Relaxed surfaces of ZrSi2 (P42/nmc)

Miller indices refer to the conventional cell with roughly a = 3.7 Å, c = 29.7 Å. A slab's termination, or an adsorbate's site, needn't be the most stable one. Unless it was free, the lattice is the bulk crystal's, which may come from another functional.

A (203) slab (96 Si and 48 Zr atoms), relaxed in r2SCAN:
144
Lattice="3.6751 0 0 0 60.5632 0 0 0 25.8397" pbc="T T F"
Si 0 32.731 7.404
Si 1.838 21.99 7.642
Si 1.838 34.078 7.704
Zr 0 12.292 7.784
Si 1.838 55.415 7.949
Zr 0 24.089 7.96
Si 1.838 14.286 8.106
Si 1.838 26.149 8.142
Si 0 44.561 8.105
Zr 0 4.588 8.223
Si 0 17.503 8.435
Zr 1.838 46.68 8.407
Si 1.838 6.575 8.549
Zr 0 57.383 8.541
Si 0 37.012 8.573
Si 0 48.729 8.596
Si 0 9.598 8.735
Si 0 29.24 8.949
Zr 1.838 39.039 8.919
Zr 1.838 19.538 8.963
Si 1.838 59.433 8.962
Si 0 1.876 9.155
Si 1.838 11.003 9.191
Zr 1.838 31.39 9.161
Si 0 21.667 9.262
Si 1.838 51.847 9.398
Zr 0 42.17 9.459
Si 1.838 3.28 9.615
Zr 0 54.031 9.627
Si 1.838 44.255 9.711
Si 0 14.04 9.755
Si 1.838 24.516 9.843
Zr 0 34.512 9.784
Zr 1.838 16.199 10.13
Si 1.838 56.249 10.13
Si 0 6.339 10.191
Zr 0 26.787 10.18
Si 1.838 36.66 10.196
Si 0 47.103 10.3
Zr 1.838 8.484 10.592
Si 0 18.393 10.593
Si 1.838 28.944 10.557
Zr 1.838 49.389 10.619
Si 0 59.196 10.605
Si 0 39.494 10.767
Zr 1.838 0.766 11.013
Si 1.838 41 11.035
Si 0 51.534 11.011
Si 1.838 21.321 11.149
Si 0 31.793 11.105
Zr 0 11.543 11.203
Si 1.838 33.298 11.385
Zr 0 23.442 11.546
Zr 0 3.84 11.624
Si 1.838 13.68 11.614
Si 0 43.899 11.624
Si 1.838 54.373 11.595
Si 1.838 25.712 11.899
Si 0 36.269 12.045
Zr 1.838 46.024 11.997
Si 1.838 5.977 12.068
Si 0 16.613 12.132
Zr 0 56.721 12.065
Si 0 48.307 12.346
Si 0 28.603 12.448
Zr 1.838 18.895 12.538
Zr 1.838 38.408 12.478
Si 1.838 58.848 12.494
Si 0 8.915 12.556
Zr 1.838 30.728 12.832
Si 1.838 10.418 12.863
Si 0 21.006 12.927
Si 1.838 51.186 12.912
Si 0 1.21 12.976
Zr 0 41.463 13.007
Si 1.838 2.713 13.284
Si 0 13.344 13.346
Zr 0 53.296 13.302
Zr 0 33.784 13.362
Si 1.838 43.589 13.391
Si 1.838 23.885 13.494
Si 1.838 55.579 13.708
Si 0 5.651 13.772
Zr 1.838 15.47 13.774
Zr 0 26.167 13.843
Si 1.838 35.923 13.795
Si 0 46.479 13.941
Zr 1.838 7.789 14.215
Si 0 17.819 14.245
Si 1.838 28.293 14.216
Si 0 58.511 14.226
Zr 1.838 48.75 14.294
Si 0 38.893 14.455
Zr 1.838 0.085 14.637
Si 1.838 40.398 14.735
Si 0 50.87 14.691
Zr 0 10.862 14.826
Si 1.838 20.658 14.829
Si 0 31.191 14.804
Si 1.838 32.697 15.072
Zr 0 3.144 15.248
Si 1.838 12.995 15.235
Zr 0 22.802 15.221
Si 1.838 53.799 15.247
Si 0 43.248 15.282
Si 1.838 25.089 15.54
Si 1.838 5.29 15.648
Si 0 35.531 15.643
Si 0 15.943 15.709
Zr 1.838 45.405 15.66
Zr 0 55.993 15.71
Si 0 47.676 15.996
Si 0 27.936 16.129
Zr 1.838 37.679 16.055
Si 1.838 58.152 16.084
Si 0 8.348 16.225
Zr 1.838 18.16 16.213
Si 0 20.344 16.442
Zr 1.838 30.021 16.38
Si 0 0.625 16.649
Si 1.838 50.524 16.578
Si 1.838 9.753 16.684
Zr 0 40.801 16.679
Si 0 12.758 16.877
Zr 0 33.153 16.921
Si 1.838 42.951 16.891
Zr 0 52.653 16.877
Si 1.838 2.031 17.105
Si 1.838 23.463 17.243
Si 0 5.053 17.29
Zr 1.838 14.808 17.299
Si 1.838 35.18 17.266
Zr 0 25.511 17.433
Si 1.838 54.689 17.405
Zr 1.838 7.04 17.617
Si 1.838 27.631 17.735
Si 0 46.043 17.698
Si 0 57.906 17.734
Si 0 16.777 17.891
Zr 1.838 48.103 17.879
Si 0 38.113 18.135
Zr 1.838 59.899 18.056
Si 0 50.202 18.197
Si 1.838 39.461 18.436

A (110) slab (128 Si and 64 Zr atoms), relaxed in r2SCAN:
192
Lattice="5.1974 0 0 0 59.5512 0 0 0 25.3949" pbc="T T F"
Si 2.617 25.268 7.339
Si 5.181 19.187 7.52
Si 2.648 4.435 7.612
Si 0.027 10.469 7.611
Zr 5.172 24.368 7.65
Zr 2.578 20.013 7.759
Si 5.055 0.295 7.945
Zr 0.041 5.258 7.871
Zr 2.63 9.638 7.875
Si 2.491 0.014 7.951
Si 0.005 14.836 7.977
Si 2.604 14.836 7.951
Si 3.917 32.804 8.448
Si 1.311 41.639 8.439
Si 1.226 26.701 8.52
Si 3.879 47.788 8.509
Si 3.988 2.829 8.692
Si 1.37 12.032 8.733
Si 3.84 17.636 8.665
Zr 1.323 31.947 8.727
Zr 3.913 42.491 8.712
Si 1.289 56.694 8.691
Si 1.277 22.229 8.825
Si 3.888 22.211 8.838
Zr 3.844 27.454 8.81
Si 1.212 37.102 8.812
Si 3.813 37.346 8.809
Zr 1.275 46.925 8.762
Zr 1.374 2.241 9.043
Si 3.927 7.439 8.995
Si 1.327 7.459 9.003
Zr 3.954 12.697 9.028
Zr 1.255 16.995 8.984
Si 1.358 52.11 8.987
Si 3.952 52.302 8.991
Zr 3.889 57.518 8.958
Si 0.074 34.36 9.562
Si 2.666 40.089 9.561
Si 2.518 49.305 9.666
Si 5.193 44.694 9.828
Si 5.139 55.088 9.815
Si 2.616 29.743 9.865
Si 5.194 29.746 9.859
Zr 2.661 35.059 9.86
Zr 0.056 39.391 9.857
Si 2.592 44.694 9.855
Zr 5.129 50.008 9.982
Zr 2.578 24.451 10.088
Si 5.196 25.267 10.11
Zr 2.552 54.369 10.085
Si 2.628 19.232 10.248
Zr 5.196 20.075 10.226
Si 5.174 4.422 10.336
Zr 2.608 5.267 10.34
Zr 0.013 9.64 10.336
Si 2.582 10.478 10.345
Si 0.008 0.04 10.369
Si 2.606 0.06 10.378
Si 0.007 14.859 10.408
Si 2.605 14.86 10.389
Zr 1.322 27.576 11.245
Zr 3.897 31.959 11.17
Si 1.272 32.826 11.176
Si 1.311 37.227 11.238
Si 3.912 37.222 11.237
Si 3.864 41.627 11.171
Zr 1.289 42.482 11.159
Zr 3.898 46.877 11.206
Si 1.322 47.727 11.24
Si 1.298 22.298 11.383
Si 3.891 22.29 11.384
Si 3.9 26.798 11.355
Si 1.275 52.143 11.41
Si 3.879 52.144 11.41
Si 3.922 56.541 11.459
Zr 1.298 57.402 11.497
Zr 3.901 2.184 11.608
Si 1.315 2.966 11.639
Si 1.313 7.449 11.558
Si 3.913 7.452 11.556
Si 3.919 11.947 11.638
Zr 1.307 12.721 11.613
Zr 3.903 17.026 11.568
Si 1.292 17.798 11.576
Si 0.007 29.784 12.427
Si 2.609 29.785 12.437
Zr 5.194 35.071 12.442
Zr 2.59 39.382 12.439
Si 2.593 44.665 12.404
Si 5.191 44.665 12.399
Si 2.61 34.298 12.456
Si 0.007 40.157 12.457
Si 5.181 49.168 12.556
Zr 2.599 49.953 12.558
Zr 0 24.496 12.719
Si 2.605 25.27 12.683
Zr 0 54.272 12.676
Si 2.593 55.046 12.712
Si 0.017 19.393 12.839
Zr 2.599 20.177 12.837
Si 2.588 4.522 12.939
Si 5.19 10.381 12.937
Si 2.589 0.009 12.958
Si 5.191 0.008 12.968
Zr 0.003 5.296 12.953
Zr 2.607 9.606 12.956
Si 0.006 14.889 12.996
Si 2.604 14.89 12.99
Zr 1.297 31.96 13.786
Si 3.882 32.741 13.756
Si 1.285 37.228 13.839
Si 3.884 37.225 13.837
Si 1.278 41.723 13.757
Zr 3.891 42.497 13.781
Zr 1.294 46.801 13.827
Si 3.905 47.574 13.819
Si 1.275 26.765 13.936
Zr 3.9 27.627 13.898
Si 1.318 22.368 13.985
Si 3.922 22.367 13.984
Si 1.306 52.065 14.01
Si 3.9 52.074 14.012
Si 1.297 56.574 14.04
Zr 1.301 2.184 14.225
Si 3.926 3.051 14.219
Si 1.286 7.446 14.158
Si 3.886 7.451 14.157
Si 1.334 11.851 14.224
Zr 3.908 12.706 14.236
Zr 1.299 17.101 14.189
Si 3.876 17.951 14.155
Zr 3.876 57.351 14.15
Si 2.591 29.835 15.016
Si 5.189 29.815 15.026
Si 2.616 40.254 15.049
Si 2.592 44.636 15.006
Si 5.19 44.635 14.987
Si 0.024 34.197 15.058
Zr 2.589 35.042 15.055
Zr 5.184 39.415 15.059
Si 2.569 49.008 15.146
Zr 0.002 49.85 15.169
Zr 2.645 24.593 15.31
Zr 2.619 54.226 15.307
Si 0.001 55.043 15.285
Zr 0.068 20.232 15.412
Zr 2.537 5.284 15.534
Zr 5.141 9.615 15.538
Si 2.605 14.918 15.54
Si 0.003 59.522 15.536
Si 2.582 59.518 15.529
Si 0.004 14.919 15.567
Si 0.058 25.312 15.58
Si 2.679 19.53 15.729
Si 5.124 4.584 15.833
Si 2.532 10.313 15.834
Si 3.84 22.334 16.408
Si 1.245 22.527 16.404
Zr 1.308 27.743 16.437
Zr 3.823 32.016 16.352
Si 1.271 37.215 16.4
Si 3.871 37.234 16.392
Zr 1.243 42.473 16.367
Zr 3.942 46.77 16.411
Si 3.985 7.326 16.583
Si 1.385 7.571 16.586
Zr 3.923 17.15 16.632
Si 1.31 51.987 16.557
Si 3.921 52.005 16.57
Zr 1.353 57.23 16.585
Zr 3.874 2.171 16.668
Zr 1.285 12.715 16.683
Si 3.908 26.918 16.704
Si 1.209 32.605 16.703
Si 3.828 41.807 16.662
Si 1.357 47.412 16.73
Si 1.28 3.029 16.946
Si 1.318 18.012 16.886
Si 3.971 56.477 16.875
Si 3.887 11.863 16.956
Si 2.707 29.79 17.444
Si 0.142 30.071 17.45
Si 2.593 44.612 17.444
Si 5.192 44.612 17.418
Zr 5.156 35.033 17.524
Zr 2.568 39.413 17.52
Zr 2.619 49.788 17.636
Zr 0.025 54.144 17.745
Si 2.549 34.21 17.783
Si 5.17 40.245 17.784
Si 0.016 48.963 17.875
Si 2.581 55.044 18.056
